Relaxed surfaces of HfTe2 (P-3m1)

Miller indices refer to the conventional cell with roughly a = 4.0 Å, c = 6.7 Å. A slab's termination, or an adsorbate's site, needn't be the most stable one. Unless it was free, the lattice is the bulk crystal's, which may come from another functional.

A (01-13) slab (8 Hf and 16 Te atoms), relaxed in r2SCAN+rVV10:
24
Lattice="3.977 0 0 -1.9885 12.3467 0 0 0 29.858" pbc="T T F"
Te 1.989 1.755 7.544
Hf 1.989 12.279 8.646
Te 0 10.338 8.764
Te 0 4.789 9.339
Hf 1.989 2.909 10.195
Te 0 1.001 11.185
Te 1.989 7.715 11.234
Hf 0 5.805 12.059
Te 1.989 3.88 12.9
Te 0 10.58 13.157
Hf 1.989 8.662 13.965
Te 0 6.733 14.777
Te 0 1.096 15.081
Hf 0 11.515 15.893
Te 1.989 9.597 16.701
Te 1.989 3.95 16.958
Hf 0 2.025 17.8
Te 1.989 0.115 18.624
Te 0 6.829 18.673
Hf 1.989 4.92 19.663
Te 0 3.041 20.519
Te 1.989 9.838 21.095
Hf 0 7.898 21.212
Te 1.989 6.075 22.314

A (01-11) slab (5 Hf and 10 Te atoms), relaxed in r2SCAN+rVV10:
15
Lattice="3.977 0 0 -1.9885 7.5855 0 0 0 27.7378" pbc="T T F"
Te 0 5.661 7.11
Te 1.989 1.961 7.934
Hf 1.989 7.406 7.96
Te 1.989 7.035 10.691
Hf 1.989 1.594 10.781
Te 0 3.643 11.012
Te 1.989 1.061 13.624
Hf 0 3.128 13.869
Te 1.989 5.194 14.114
Te 0 2.613 16.726
Hf 1.989 4.662 16.956
Te 0 6.806 17.046
Te 1.989 4.295 19.804
Hf 0 6.435 19.778
Te 0 0.594 20.628

A (01-12) slab (7 Hf and 14 Te atoms), relaxed in r2SCAN+rVV10:
21
Lattice="3.977 0 0 0 9.6503 0 0 0 30.3532" pbc="T T F"
Te 1.989 1.901 7.506
Te 1.989 7.616 7.969
Hf 0 9.544 8.228
Te 0 4.514 9.867
Hf 1.989 2.503 10.329
Te 0 0.435 10.927
Te 1.989 6.987 12.308
Hf 0 4.949 12.726
Te 1.989 2.906 13.18
Te 0 9.421 14.769
Hf 1.989 7.375 15.177
Te 0 5.33 15.584
Te 1.989 2.194 17.173
Hf 0 0.151 17.627
Te 1.989 7.764 18.045
Te 0 4.666 19.426
Hf 1.989 2.597 20.024
Te 0 0.586 20.487
Hf 0 5.207 22.125
Te 1.989 7.135 22.384
Te 1.989 3.2 22.847

A (20-21) slab (10 Hf and 20 Te atoms), relaxed in r2SCAN+rVV10:
30
Lattice="3.977 0 0 1.9885 13.949 0 0 0 33.1049" pbc="T T F"
Te 3.977 5.074 7.239
Te 3.977 11.323 8.993
Hf 1.989 5.592 9.093
Te 3.977 7.133 10.575
Te 1.989 3.398 10.79
Hf 1.989 11.997 10.803
Te 3.977 13.598 12.217
Hf 3.977 4.873 12.352
Te 1.989 9.891 12.589
Te 1.989 6.24 13.903
Te 3.977 2.585 14.125
Hf 3.977 11.412 14.095
Te 1.989 12.82 15.61
Hf 1.989 3.971 15.678
Te 3.977 9.156 15.882
Te 3.977 5.389 17.223
Hf 1.989 10.574 17.427
Te 1.989 1.726 17.494
Hf 3.977 3.133 19.01
Te 3.977 11.961 18.98
Te 1.989 8.305 19.202
Te 1.989 4.654 20.516
Hf 3.977 9.673 20.753
Te 3.977 0.948 20.888
Hf 1.989 2.549 22.301
Te 1.989 11.148 22.314
Te 3.977 7.413 22.53
Hf 1.989 8.954 24.012
Te 3.977 3.222 24.112
Te 3.977 9.471 25.866

A (10-10) slab (5 Hf and 10 Te atoms), relaxed in r2SCAN+rVV10:
15
Lattice="3.977 0 0 0 6.7585 0 0 0 31.073" pbc="T T F"
Te 0 5.447 7.177
Hf 1.989 6.549 8.763
Te 0 1.689 9.746
Te 1.989 4.927 11.002
Hf 0 0.012 12.088
Te 1.989 1.737 13.232
Te 0 5.018 14.386
Hf 1.989 0 15.536
Te 0 1.741 16.687
Te 1.989 5.021 17.841
Hf 0 6.746 18.985
Te 1.989 1.831 20.071
Te 0 5.069 21.327
Hf 1.989 0.209 22.31
Te 0 1.311 23.896

A (03-31) slab (10 Hf and 20 Te atoms), relaxed in r2SCAN+rVV10:
30
Lattice="3.977 0 0 -1.9885 20.5661 0 0 0 26.8666" pbc="T T F"
Te 0 5.793 7.07
Te 1.989 19.566 8.244
Hf 1.989 7.119 8.478
Te 0 9.145 9.164
Te 1.989 12.866 9.442
Hf 1.989 0.369 9.607
Te 0 2.408 10.251
Hf 0 14.266 10.779
Te 1.989 5.867 10.938
Te 1.989 16.305 11.41
Hf 0 7.861 11.731
Te 0 19.731 12.103
Te 1.989 9.736 12.586
Hf 0 1.149 12.845
Te 0 13.079 13.276
Te 1.989 3.131 13.59
Hf 1.989 15.061 14.021
Te 0 6.474 14.281
Te 0 17.045 14.764
Hf 1.989 8.35 15.136
Te 1.989 20.471 15.457
Te 0 10.344 15.928
Hf 1.989 1.944 16.088
Te 1.989 13.803 16.616
Hf 0 15.841 17.259
Te 0 3.345 17.424
Te 1.989 7.065 17.703
Hf 0 9.091 18.389
Te 1.989 17.21 18.622
Te 1.989 10.418 19.796

A (30-32) slab (11 Hf and 22 Te atoms), relaxed in r2SCAN+rVV10:
33
Lattice="3.977 0 0 0 21.4138 0 0 0 29.166" pbc="T T F"
Te 0 4.804 7.337
Te 1.989 18.735 8.408
Hf 1.989 5.183 9.225
Te 0 10.834 9.506
Hf 0 19.082 10.303
Te 1.989 2.874 10.76
Te 0 6.609 10.816
Hf 1.989 11.394 11.355
Te 0 16.764 11.823
Te 1.989 20.496 11.905
Hf 0 4.23 12.427
Te 0 12.899 12.872
Te 1.989 9.17 13.003
Hf 1.989 18.112 13.506
Te 0 1.811 14.016
Te 1.989 5.469 14.084
Hf 0 10.583 14.583
Te 1.989 15.697 15.082
Te 0 19.354 15.15
Hf 1.989 3.054 15.66
Te 1.989 11.995 16.163
Te 0 8.266 16.295
Hf 0 16.935 16.739
Te 1.989 0.669 17.261
Te 0 4.401 17.343
Hf 1.989 9.772 17.811
Te 0 14.556 18.35
Te 1.989 18.292 18.406
Hf 0 2.084 18.863
Te 0 10.331 19.66
Hf 1.989 15.982 19.941
Te 1.989 2.431 20.758
Te 0 16.361 21.829

A (30-31) slab (10 Hf and 20 Te atoms), relaxed in r2SCAN+rVV10:
30
Lattice="3.977 0 0 1.9885 20.5661 0 0 0 28.0342" pbc="T T F"
Te 3.977 5.366 7.206
Te 3.977 11.624 8.442
Hf 1.989 6.025 9.015
Te 3.977 18.315 9.482
Hf 1.989 12.484 10.171
Te 3.977 7.674 10.373
Te 1.989 3.973 10.88
Hf 1.989 19.147 11.225
Te 3.977 14.21 11.432
Te 1.989 10.546 12.15
Hf 3.977 5.568 12.327
Te 1.989 0.291 12.505
Te 1.989 17.195 13.186
Hf 3.977 12.189 13.483
Te 1.989 7.033 13.783
Te 3.977 3.41 14.252
Hf 3.977 18.819 14.551
Te 1.989 13.813 14.848
Te 3.977 10.151 15.529
Hf 1.989 4.874 15.708
Te 1.989 20.462 15.884
Te 3.977 16.798 16.603
Hf 1.989 11.861 16.809
Te 3.977 6.469 17.154
Te 1.989 2.768 17.661
Hf 1.989 18.524 17.863
Te 3.977 12.694 18.552
Hf 3.977 4.418 19.019
Te 3.977 19.384 19.592
Te 1.989 5.076 20.829

A (10-11) slab (5 Hf and 10 Te atoms), relaxed in r2SCAN+rVV10:
15
Lattice="3.977 0 0 1.9885 7.5855 0 0 0 30.9035" pbc="T T F"
Te 3.977 4.244 7.442
Hf 1.989 4.319 9.366
Te 1.989 1.811 10.545
Te 3.977 5.492 11.151
Hf 3.977 2.899 12.399
Te 3.977 0.299 13.633
Te 1.989 3.925 14.195
Hf 1.989 1.33 15.452
Te 3.977 6.321 16.708
Te 3.977 2.361 17.27
Hf 1.989 7.346 18.504
Te 1.989 4.754 19.752
Te 1.989 0.849 20.359
Hf 3.977 5.927 21.538
Te 1.989 6.002 23.462

A (31-41) slab (12 Hf and 24 Te atoms), relaxed in r2SCAN+rVV10:
36
Lattice="7.8419 0 0 0.7825 12.4813 0 0 0 27.1534" pbc="T T F"
Te 4.974 2.17 7.217
Te 2.646 5.314 8.176
Hf 6.788 0.926 8.826
Te 2.083 12.05 8.849
Te 8.189 8.331 9.275
Hf 4.619 3.872 9.445
Hf 2.545 7.047 10.344
Te 7.286 3.068 10.408
Te 6.066 11.746 10.373
Hf 0.856 10.513 10.914
Te 5.217 6.135 11.115
Te 3.225 2.444 11.37
Te 3.296 9.385 11.902
Hf 5.799 1.409 12.349
Te 1.215 5.707 12.359
Te 0.506 0.257 12.948
Te 7.166 9.108 13.041
Hf 3.813 4.647 13.15
Hf 1.786 8.024 14.004
Te 6.275 3.563 14.112
Te 5.093 12.414 14.205
Te 4.383 6.964 14.794
Hf 7.642 11.262 14.804
Te 2.303 3.286 15.252
Te 2.374 10.227 15.784
Te 8.224 6.535 16.038
Hf 4.743 2.158 16.24
Te 6.155 9.603 16.745
Te 7.375 0.925 16.78
Hf 3.054 5.624 16.809
Hf 0.98 8.799 17.709
Te 5.252 4.34 17.878
Te 3.516 0.621 18.304
Hf 6.653 11.745 18.328
Te 2.953 7.357 18.977
Te 8.467 10.501 19.937

A (10-12) slab (7 Hf and 14 Te atoms), relaxed in r2SCAN+rVV10:
21
Lattice="3.977 0 0 0 9.6503 0 0 0 33.5694" pbc="T T F"
Te 0 2.663 7.695
Hf 1.989 2.107 9.541
Te 1.989 9.005 9.872
Te 0 2.67 11.603
Hf 0 9.471 11.977
Te 0 6.606 12.304
Te 1.989 0.207 14.003
Hf 1.989 6.985 14.361
Te 1.989 4.136 14.737
Te 0 7.407 16.406
Hf 0 4.55 16.785
Te 0 1.693 17.163
Te 1.989 4.963 18.833
Hf 1.989 2.114 19.209
Te 1.989 8.892 19.566
Te 0 2.494 21.266
Hf 0 9.279 21.592
Te 0 6.43 21.966
Te 1.989 0.094 23.697
Hf 1.989 6.992 24.028
Te 0 6.436 25.874

A (10-13) slab (8 Hf and 16 Te atoms), relaxed in r2SCAN+rVV10:
24
Lattice="3.977 0 0 1.9885 12.3467 0 0 0 32.3718" pbc="T T F"
Te 3.977 1.605 7.885
Te 3.977 10.269 9.342
Hf 1.989 0.684 9.578
Te 1.989 7.418 11.251
Hf 1.989 10.288 11.495
Te 3.977 0.812 11.709
Te 3.977 4.522 13.133
Hf 3.977 7.392 13.346
Te 3.977 10.272 13.559
Te 1.989 1.634 15.059
Hf 1.989 4.507 15.229
Te 1.989 7.388 15.432
Te 1.989 11.11 16.94
Hf 3.977 1.645 17.142
Te 3.977 4.517 17.313
Te 3.977 8.226 18.813
Hf 3.977 11.107 19.026
Te 1.989 1.629 19.239
Te 1.989 5.339 20.663
Hf 1.989 8.21 20.876
Te 1.989 11.08 21.121
Hf 3.977 5.468 22.794
Te 3.977 8.229 23.03
Te 1.989 4.546 24.487
